Relaxed structures from a DFT study of atomic N adsorbed on hydroxylated monoclinic HfO2(-111), with 2.3 terminal OH and 2.3 bridging OH per nm²

They can include metastable forms and reference structures, such as a clean host or a free molecule. Learned potentials proposed many of the starting structures, and made any amorphous part.

A slab (H12Hf36NO78, net moment 1 μB), relaxed in r2SCAN+rVV10 with the first 45 atoms held:
127
Lattice="11.8704 0 0 -4.9449 11.0328 0 0 0 28" pbc="T T F"
H 5.751 0.775 5.004
H 0.148 4.439 5
H 6.411 8.122 5.001
O 6.536 0.742 5.556
O 0.933 4.409 5.553
O 7.196 8.091 5.554
H 7.313 2.317 5.789
H 1.708 5.995 5.787
H -3.897 9.674 5.787
O 7.827 3.063 6.194
O 2.221 6.74 6.193
O -3.384 10.418 6.194
O 10.59 0.437 6.717
O 4.985 4.115 6.717
O -0.62 7.793 6.717
O 4.18 0.523 6.891
O -1.425 4.201 6.891
O 4.84 7.878 6.891
O 1.743 1.992 7.309
Hf 9.5 2.307 7.263
O 8.008 5.67 7.308
Hf 3.895 5.984 7.263
O 2.403 9.348 7.307
Hf -1.71 9.662 7.263
Hf 6.26 0.164 7.485
O 8.253 0.694 7.528
Hf 3.756 2.563 7.468
Hf 0.655 3.841 7.484
O 2.648 4.372 7.528
Hf -1.849 6.241 7.467
Hf 6.92 7.519 7.484
O -2.957 8.05 7.527
Hf 4.416 9.918 7.467
Hf 0.508 0.409 7.787
Hf 6.774 4.087 7.787
Hf 1.168 7.764 7.787
O 5.817 2.115 8.188
O 0.213 5.793 8.187
O 6.478 9.47 8.187
O -0.555 2.245 8.378
O 5.71 5.923 8.378
O 0.104 9.6 8.378
O 8.502 3.201 8.729
O 2.897 6.879 8.728
O -2.708 10.556 8.728
O 3.706 2.766 9.434
O -1.918 6.426 9.434
O 4.359 10.127 9.434
O 6.617 0.16 9.798
O 1.007 3.823 9.785
O 7.267 7.501 9.784
O 0.202 0.294 9.937
O 6.467 3.976 9.935
O 0.868 7.653 9.939
Hf 5.497 1.984 10.301
Hf -0.124 5.655 10.301
Hf 6.15 9.327 10.293
Hf 5.988 5.954 10.536
Hf 0.394 9.633 10.545
O 4.233 0.411 10.624
Hf -0.26 2.268 10.551
O -1.371 4.083 10.635
O 4.875 7.768 10.617
O 9.629 1.687 10.689
O 4.006 5.358 10.671
O -1.583 9.031 10.661
Hf -2.694 10.839 10.744
Hf 8.525 3.507 10.762
Hf 2.897 7.167 10.755
Hf 8.365 0.125 10.99
Hf 2.748 3.79 10.981
Hf -2.849 7.469 10.987
O 1.796 1.784 11.329
O 8.007 5.473 11.355
O 2.432 9.151 11.352
O 7.256 1.982 11.523
O 1.611 5.616 11.521
O -3.974 9.301 11.497
O 4.543 3.01 11.846
O -1.05 6.697 11.839
O 5.206 10.354 11.84
O -0.254 2.456 12.582
O 5.947 6.21 12.574
O 0.366 9.853 12.581
O 3.156 7.191 12.921
O -2.399 10.862 12.912
O 8.845 3.609 13.004
O 2.395 3.635 13.077
O -3.176 7.335 13.074
O 3.076 11.012 13.082
Hf 1.5 1.635 13.484
Hf 7.65 5.368 13.509
Hf 2.132 9.04 13.503
O 5.61 1.387 13.714
O 6.244 8.718 13.722
Hf 7.596 1.943 13.821
Hf 4.479 3.206 13.806
O -0.134 5.074 13.813
Hf 1.929 5.571 13.807
Hf -1.075 6.98 13.817
Hf -3.632 9.264 13.814
Hf 5.156 10.531 13.801
O 0.245 0.062 14.003
O 6.475 3.765 13.999
Hf 4.959 7.142 14.038
O 0.913 7.448 14.042
Hf -0.589 10.83 14.038
Hf -1.205 3.308 14.137
O 9.664 1.491 14.408
O 4.011 5.234 14.385
O -1.556 8.957 14.438
O 3.285 1.644 14.567
O 3.914 9.004 14.573
N -2.496 5.645 14.851
O 0.512 2.627 15.11
O 6.59 6.383 15.116
O 1.085 10.073 15.093
H 0.998 3.398 15.52
O 9.629 4.52 15.528
H 7.129 7.118 15.517
H 1.599 10.819 15.502
O 7.283 1.355 15.732
O 1.691 4.937 15.723
O 7.936 8.649 15.723
H 8.039 1.362 16.324
H 2.486 4.91 16.261
H -3.156 8.581 16.282

A slab (H12Hf36NO78, net moment 1 μB), relaxed in r2SCAN+rVV10 with the first 45 atoms held:
127
Lattice="11.8704 0 0 -4.9449 11.0328 0 0 0 28" pbc="T T F"
H 5.751 0.775 5.004
H 0.148 4.439 5
H 6.411 8.122 5.001
O 6.536 0.742 5.556
O 0.933 4.409 5.553
O 7.196 8.091 5.554
H 7.313 2.317 5.789
H 1.708 5.995 5.787
H -3.897 9.674 5.787
O 7.827 3.063 6.194
O 2.221 6.74 6.193
O -3.384 10.418 6.194
O 10.59 0.437 6.717
O 4.985 4.115 6.717
O -0.62 7.793 6.717
O 4.18 0.523 6.891
O -1.425 4.201 6.891
O 4.84 7.878 6.891
O 1.743 1.992 7.309
Hf 9.5 2.307 7.263
O 8.008 5.67 7.308
Hf 3.895 5.984 7.263
O 2.403 9.348 7.307
Hf -1.71 9.662 7.263
Hf 6.26 0.164 7.485
O 8.253 0.694 7.528
Hf 3.756 2.563 7.468
Hf 0.655 3.841 7.484
O 2.648 4.372 7.528
Hf -1.849 6.241 7.467
Hf 6.92 7.519 7.484
O -2.957 8.05 7.527
Hf 4.416 9.918 7.467
Hf 0.508 0.409 7.787
Hf 6.774 4.087 7.787
Hf 1.168 7.764 7.787
O 5.817 2.115 8.188
O 0.213 5.793 8.187
O 6.478 9.47 8.187
O -0.555 2.245 8.378
O 5.71 5.923 8.378
O 0.104 9.6 8.378
O 8.502 3.201 8.729
O 2.897 6.879 8.728
O -2.708 10.556 8.728
O 3.696 2.757 9.434
O -1.909 6.443 9.437
O 4.358 10.121 9.431
O 6.606 0.147 9.785
O 1.008 3.816 9.787
O 7.278 7.502 9.792
O 0.208 0.297 9.939
O 6.476 3.983 9.939
O 0.866 7.654 9.941
Hf 5.49 1.974 10.295
Hf -0.115 5.651 10.293
Hf 6.149 9.332 10.296
Hf -0.269 2.269 10.546
Hf 5.999 5.957 10.544
O 4.224 0.413 10.643
O -1.377 4.086 10.621
O 4.886 7.769 10.619
Hf 0.394 9.631 10.567
O 9.622 1.685 10.667
O 4.02 5.36 10.67
Hf 2.903 7.174 10.748
O -1.586 9.031 10.676
Hf 8.512 3.498 10.752
Hf -2.696 10.838 10.759
Hf 8.356 0.122 10.976
Hf 2.756 3.798 10.978
Hf -2.842 7.474 11.001
O 1.779 1.777 11.371
O 8.042 5.479 11.375
O 2.441 9.152 11.35
O 7.234 1.954 11.496
O 1.629 5.628 11.497
O -3.98 9.303 11.511
O 4.555 3.02 11.837
O -1.053 6.667 11.846
O 5.206 10.38 11.835
O -0.284 2.507 12.578
O 5.983 6.206 12.575
O 0.379 9.862 12.586
O 8.802 3.509 12.917
O 3.19 7.191 12.916
O -2.415 10.828 12.967
O 2.42 3.664 13.066
O -3.13 7.367 13.121
O 3.082 11.022 13.077
Hf 1.474 1.67 13.516
Hf 7.73 5.357 13.519
Hf 2.106 9.034 13.504
O 5.6 1.428 13.744
O -0.006 5.026 13.73
O 6.23 8.746 13.658
Hf 7.585 1.934 13.804
Hf 4.494 3.235 13.796
Hf 1.994 5.591 13.8
Hf -1.085 6.784 13.822
Hf -3.719 9.291 13.829
Hf 5.116 10.572 13.797
O 0.209 0.095 14.013
Hf -1.268 3.422 14.042
O 6.513 3.788 14.001
Hf 4.99 7.138 14.027
O 0.902 7.417 14.013
Hf -0.593 10.885 14.084
O 9.656 1.557 14.416
O 4.051 5.254 14.407
O 3.261 1.721 14.549
O -2.343 5.286 14.581
N -1.417 8.846 14.624
O 3.928 9.012 14.56
O 0.421 2.692 15.099
O 6.666 6.387 15.085
O 1.145 10.092 15.067
H 0.934 3.447 15.497
H 7.171 7.141 15.509
H 1.651 10.825 15.5
O -1.671 9.783 15.556
O 7.311 1.378 15.739
O 1.689 4.987 15.719
O 7.827 8.63 15.716
H 8.094 1.351 16.295
H 2.457 4.958 16.295
H -3.342 8.768 16.36

A slab (H12Hf36NO78, net moment 1 μB), relaxed in r2SCAN+rVV10 with the first 45 atoms held:
127
Lattice="11.8704 0 0 -4.9449 11.0328 0 0 0 28" pbc="T T F"
H 5.751 0.775 5.004
H 0.148 4.439 5
H 6.411 8.122 5.001
O 6.536 0.742 5.556
O 0.933 4.409 5.553
O 7.196 8.091 5.554
H 7.313 2.317 5.789
H 1.708 5.995 5.787
H -3.897 9.674 5.787
O 7.827 3.063 6.194
O 2.221 6.74 6.193
O -3.384 10.418 6.194
O 10.59 0.437 6.717
O 4.985 4.115 6.717
O -0.62 7.793 6.717
O 4.18 0.523 6.891
O -1.425 4.201 6.891
O 4.84 7.878 6.891
O 1.743 1.992 7.309
Hf 9.5 2.307 7.263
O 8.008 5.67 7.308
Hf 3.895 5.984 7.263
O 2.403 9.348 7.307
Hf -1.71 9.662 7.263
Hf 6.26 0.164 7.485
O 8.253 0.694 7.528
Hf 3.756 2.563 7.468
Hf 0.655 3.841 7.484
O 2.648 4.372 7.528
Hf -1.849 6.241 7.467
Hf 6.92 7.519 7.484
O -2.957 8.05 7.527
Hf 4.416 9.918 7.467
Hf 0.508 0.409 7.787
Hf 6.774 4.087 7.787
Hf 1.168 7.764 7.787
O 5.817 2.115 8.188
O 0.213 5.793 8.187
O 6.478 9.47 8.187
O -0.555 2.245 8.378
O 5.71 5.923 8.378
O 0.104 9.6 8.378
O 8.502 3.201 8.729
O 2.897 6.879 8.728
O -2.708 10.556 8.728
O 3.699 2.764 9.437
O -1.908 6.441 9.433
O 4.363 10.12 9.433
O 6.615 0.163 9.792
O 1.005 3.82 9.791
O 7.273 7.504 9.785
O 0.204 0.299 9.938
O 6.47 3.97 9.94
O 0.864 7.654 9.942
Hf 5.482 1.978 10.295
Hf -0.111 5.657 10.295
Hf 6.157 9.329 10.295
Hf 5.994 5.953 10.545
O 4.223 0.415 10.612
Hf -0.274 2.269 10.553
O -1.38 4.088 10.615
O 4.888 7.767 10.622
Hf 0.398 9.633 10.561
O 9.612 1.679 10.676
Hf 8.519 3.505 10.74
O 4.019 5.355 10.68
O -1.581 9.037 10.686
Hf 2.903 7.181 10.761
Hf -2.693 10.852 10.759
Hf 8.36 0.093 10.983
Hf 2.752 3.797 10.988
Hf -2.849 7.475 10.983
O 8.031 5.472 11.348
O 2.45 9.154 11.343
O 1.759 1.793 11.364
O 7.233 1.955 11.539
O 1.627 5.628 11.501
O -3.968 9.309 11.5
O -1.063 6.676 11.842
O 5.213 10.364 11.841
O 4.549 2.991 11.858
O -0.314 2.499 12.592
O 5.976 6.198 12.574
O 0.407 9.909 12.568
O 8.807 3.532 12.901
O 3.175 7.2 12.932
O -2.415 10.889 12.949
O 2.411 3.661 13.075
O -3.195 7.326 13.077
O 3.086 11.017 13.094
Hf 1.468 1.677 13.522
Hf 7.726 5.37 13.509
Hf 2.072 9.055 13.559
Hf 7.592 1.952 13.696
O -0.023 5.049 13.729
O 6.265 8.738 13.701
O 5.628 1.398 13.822
Hf 4.482 3.217 13.82
Hf 1.976 5.599 13.803
Hf -1.128 6.877 13.806
Hf -3.618 9.283 13.8
Hf 5.156 10.546 13.804
O 0.227 0.094 14.027
Hf -1.265 3.466 14.049
O 6.518 3.77 14.011
Hf 4.994 7.153 14.026
O 0.879 7.426 14.006
Hf -0.598 10.811 14.111
O 4.051 5.24 14.404
O -1.557 8.89 14.377
O 9.569 1.58 14.466
O 3.253 1.706 14.575
O -2.355 5.33 14.578
O 3.961 9.009 14.553
O 0.399 2.71 15.11
O 6.674 6.399 15.093
N 1.132 9.948 15.214
H 0.918 3.46 15.51
H 7.189 7.148 15.496
O 1.683 5.001 15.727
O 7.953 8.698 15.726
O 7.311 1.528 15.9
O 0.35 10.668 16.006
H 6.567 0.929 16.134
H 8.116 1.195 16.312
H 2.464 4.966 16.285
H -3.139 8.671 16.288

A slab (H12Hf36NO78, net moment 1 μB), relaxed in r2SCAN+rVV10 with the first 45 atoms held:
127
Lattice="11.8704 0 0 -4.9449 11.0328 0 0 0 28" pbc="T T F"
H 5.751 0.775 5.004
H 0.148 4.439 5
H 6.411 8.122 5.001
O 6.536 0.742 5.556
O 0.933 4.409 5.553
O 7.196 8.091 5.554
H 7.313 2.317 5.789
H 1.708 5.995 5.787
H -3.897 9.674 5.787
O 7.827 3.063 6.194
O 2.221 6.74 6.193
O -3.384 10.418 6.194
O 10.59 0.437 6.717
O 4.985 4.115 6.717
O -0.62 7.793 6.717
O 4.18 0.523 6.891
O -1.425 4.201 6.891
O 4.84 7.878 6.891
O 1.743 1.992 7.309
Hf 9.5 2.307 7.263
O 8.008 5.67 7.308
Hf 3.895 5.984 7.263
O 2.403 9.348 7.307
Hf -1.71 9.662 7.263
Hf 6.26 0.164 7.485
O 8.253 0.694 7.528
Hf 3.756 2.563 7.468
Hf 0.655 3.841 7.484
O 2.648 4.372 7.528
Hf -1.849 6.241 7.467
Hf 6.92 7.519 7.484
O -2.957 8.05 7.527
Hf 4.416 9.918 7.467
Hf 0.508 0.409 7.787
Hf 6.774 4.087 7.787
Hf 1.168 7.764 7.787
O 5.817 2.115 8.188
O 0.213 5.793 8.187
O 6.478 9.47 8.187
O -0.555 2.245 8.378
O 5.71 5.923 8.378
O 0.104 9.6 8.378
O 8.502 3.201 8.729
O 2.897 6.879 8.728
O -2.708 10.556 8.728
O 3.701 2.767 9.435
O -1.903 6.446 9.433
O 4.35 10.12 9.434
O 6.613 0.147 9.79
O 1.011 3.832 9.792
O 7.272 7.503 9.786
O 0.206 0.299 9.942
O 6.47 3.971 9.938
O 0.864 7.655 9.936
Hf 5.495 1.972 10.297
Hf -0.113 5.659 10.298
Hf 6.137 9.34 10.311
Hf -0.265 2.278 10.546
Hf 6.004 5.95 10.535
Hf 0.389 9.634 10.537
O 4.222 0.412 10.623
O -1.379 4.091 10.614
O 4.889 7.759 10.621
O 9.63 1.678 10.681
O 4.023 5.362 10.681
O -1.591 9.037 10.674
Hf 8.515 3.489 10.751
Hf 2.913 7.177 10.751
Hf -2.704 10.847 10.755
Hf 8.373 0.108 11.006
Hf 2.759 3.799 10.988
Hf -2.855 7.473 10.982
O 8.042 5.47 11.343
O 1.775 1.796 11.354
O 2.418 9.15 11.352
O 7.241 1.943 11.511
O 1.642 5.645 11.51
O -3.984 9.302 11.515
O 4.551 3.005 11.845
O -1.064 6.684 11.844
O 5.189 10.338 11.855
O -0.274 2.541 12.574
O 5.996 6.174 12.574
O 0.368 9.88 12.578
O 8.806 3.532 12.915
O -2.419 10.877 12.924
O 3.22 7.246 12.952
O 2.424 3.663 13.084
O -3.197 7.33 13.081
O 3.083 11.004 13.123
Hf 1.473 1.69 13.506
Hf 7.756 5.341 13.503
Hf 2.084 9.045 13.494
O 5.589 1.383 13.731
O -0.001 5.078 13.73
Hf 7.586 1.929 13.814
Hf 4.495 3.199 13.807
Hf 1.986 5.619 13.813
Hf -1.119 6.893 13.806
O 6.207 8.742 13.803
Hf -3.646 9.27 13.81
Hf 5.162 10.624 13.876
O 0.241 0.102 13.996
Hf -1.252 3.482 14.035
O 6.508 3.764 14.004
Hf 5.035 7.07 14.041
O 0.881 7.451 13.976
Hf -0.617 10.825 14.041
O 9.665 1.614 14.4
O 4.061 5.219 14.401
O -1.562 8.923 14.397
O 3.26 1.659 14.575
O -2.332 5.34 14.573
N 3.828 8.931 14.83
O 0.424 2.721 15.093
O 6.714 6.355 15.1
O 1.062 10.076 15.093
H 0.937 3.465 15.503
H 7.218 7.114 15.503
H 1.579 10.828 15.496
O 7.295 1.327 15.729
O 1.691 5.037 15.732
O 7.972 8.654 15.727
O 4.311 9.822 15.678
H 8.078 1.217 16.276
H 2.461 5.019 16.306
H -3.111 8.619 16.276

A slab (H12Hf36NO78, net moment 1 μB), relaxed in r2SCAN+rVV10 with the first 45 atoms held:
127
Lattice="11.8704 0 0 -4.9449 11.0328 0 0 0 28" pbc="T T F"
H 5.751 0.775 5.004
H 0.148 4.439 5
H 6.411 8.122 5.001
O 6.536 0.742 5.556
O 0.933 4.409 5.553
O 7.196 8.091 5.554
H 7.313 2.317 5.789
H 1.708 5.995 5.787
H -3.897 9.674 5.787
O 7.827 3.063 6.194
O 2.221 6.74 6.193
O -3.384 10.418 6.194
O 10.59 0.437 6.717
O 4.985 4.115 6.717
O -0.62 7.793 6.717
O 4.18 0.523 6.891
O -1.425 4.201 6.891
O 4.84 7.878 6.891
O 1.743 1.992 7.309
Hf 9.5 2.307 7.263
O 8.008 5.67 7.308
Hf 3.895 5.984 7.263
O 2.403 9.348 7.307
Hf -1.71 9.662 7.263
Hf 6.26 0.164 7.485
O 8.253 0.694 7.528
Hf 3.756 2.563 7.468
Hf 0.655 3.841 7.484
O 2.648 4.372 7.528
Hf -1.849 6.241 7.467
Hf 6.92 7.519 7.484
O -2.957 8.05 7.527
Hf 4.416 9.918 7.467
Hf 0.508 0.409 7.787
Hf 6.774 4.087 7.787
Hf 1.168 7.764 7.787
O 5.817 2.115 8.188
O 0.213 5.793 8.187
O 6.478 9.47 8.187
O -0.555 2.245 8.378
O 5.71 5.923 8.378
O 0.104 9.6 8.378
O 8.502 3.201 8.729
O 2.897 6.879 8.728
O -2.708 10.556 8.728
O 3.698 2.766 9.428
O -1.901 6.447 9.432
O 4.359 10.116 9.441
O 6.613 0.14 9.796
O 1.008 3.828 9.777
O 7.277 7.526 9.809
O 0.203 0.287 9.941
O 6.472 3.98 9.944
O 0.862 7.66 9.94
Hf 5.497 1.982 10.289
Hf -0.104 5.646 10.282
Hf 6.138 9.333 10.294
Hf -0.271 2.273 10.541
O 4.224 0.412 10.602
O -1.378 4.083 10.601
Hf 5.995 5.962 10.594
O 4.881 7.769 10.615
Hf 0.382 9.63 10.572
O 9.627 1.664 10.684
O 4.024 5.371 10.695
O -1.605 9.033 10.69
Hf -2.688 10.866 10.738
Hf 8.511 3.49 10.75
Hf 2.907 7.183 10.762
Hf 8.352 0.112 10.996
Hf 2.756 3.808 10.969
Hf -2.849 7.449 10.988
O 1.767 1.8 11.33
O 8.064 5.471 11.339
O 2.412 9.154 11.373
O 7.232 1.951 11.499
O 1.634 5.644 11.492
O -3.99 9.321 11.565
O 4.545 3.004 11.823
O -1.056 6.649 11.834
O 5.212 10.31 11.882
O -0.291 2.529 12.566
O 6.03 6.25 12.61
O 0.336 9.861 12.611
O 8.799 3.503 12.913
O -2.364 10.905 12.889
O 2.391 3.664 13.041
O 3.169 7.232 12.966
O 8.016 0.001 13.078
O -3.162 7.337 13.099
Hf 1.486 1.715 13.486
Hf 7.713 5.349 13.497
Hf 2.087 9.037 13.523
O 5.6 1.403 13.738
O 0.002 5.025 13.708
Hf -3.63 9.341 13.683
Hf 7.583 1.925 13.811
Hf 4.492 3.255 13.779
Hf 2.02 5.603 13.805
Hf -1.084 6.756 13.787
Hf 5.148 10.606 13.834
O 0.248 0.136 13.909
Hf -1.266 3.434 14.04
O 6.52 3.759 14.034
O 0.863 7.429 14.023
Hf 4.966 7.245 14.142
O 6.357 8.828 14.119
Hf -0.61 10.925 14.083
O 4.061 5.205 14.276
O 9.659 1.563 14.441
O -1.585 8.839 14.421
O 3.903 9.093 14.54
O 3.266 1.744 14.551
O -2.327 5.276 14.574
O 0.425 2.703 15.093
O 6.759 6.351 15.091
O 1.022 10.072 15.139
N -2.189 9.891 15.374
H 0.943 3.447 15.5
H 1.56 10.806 15.54
O 7.295 1.318 15.739
O 1.708 5.006 15.718
H 6.642 5.911 15.935
H 8.085 1.266 16.284
H 2.467 5.056 16.306
O -2.209 9.399 16.653
H -1.323 9.555 17.018
